Relaxed structures: WSTe on BiTeBr

In the stack, the two sheets are strained by up to about 3% to share a cell.

The stack (Bi4Br4S7Te11W7), relaxed in r2SCAN+rVV10:
33
Lattice="8.713 0 0 -4.3565 7.5457 0 0 0 24.591" pbc="T T F"
Te 2.177 1.258 7.035
Te 6.535 1.255 7.035
Te 0 5.031 7.034
Te 4.357 5.032 7.034
Bi -2.179 3.776 8.743
Bi 2.176 3.772 8.743
Bi 0.003 7.544 8.743
Bi 4.356 7.545 8.738
Br 0.007 2.525 10.541
Br 4.358 2.515 10.557
Br -2.177 6.276 10.55
Br 2.169 6.29 10.554
Te 5.29 0.887 14.191
Te -0.315 1.961 14.211
Te 2.795 3.047 14.194
Te 5.912 4.121 14.19
Te 0.309 5.199 14.188
Te 3.43 6.279 14.199
Te -2.18 7.363 14.202
W 0.311 0.168 16.128
W 3.424 1.251 16.118
W 6.529 2.326 16.12
W 0.932 3.406 16.12
W 4.044 4.481 16.117
W -1.556 5.56 16.115
W 1.556 6.636 16.114
S 5.289 0.885 17.611
S -0.315 1.968 17.616
S 2.799 3.046 17.613
S 5.911 4.124 17.61
S 0.308 5.202 17.611
S 3.421 6.275 17.616
S -2.175 7.356 17.613
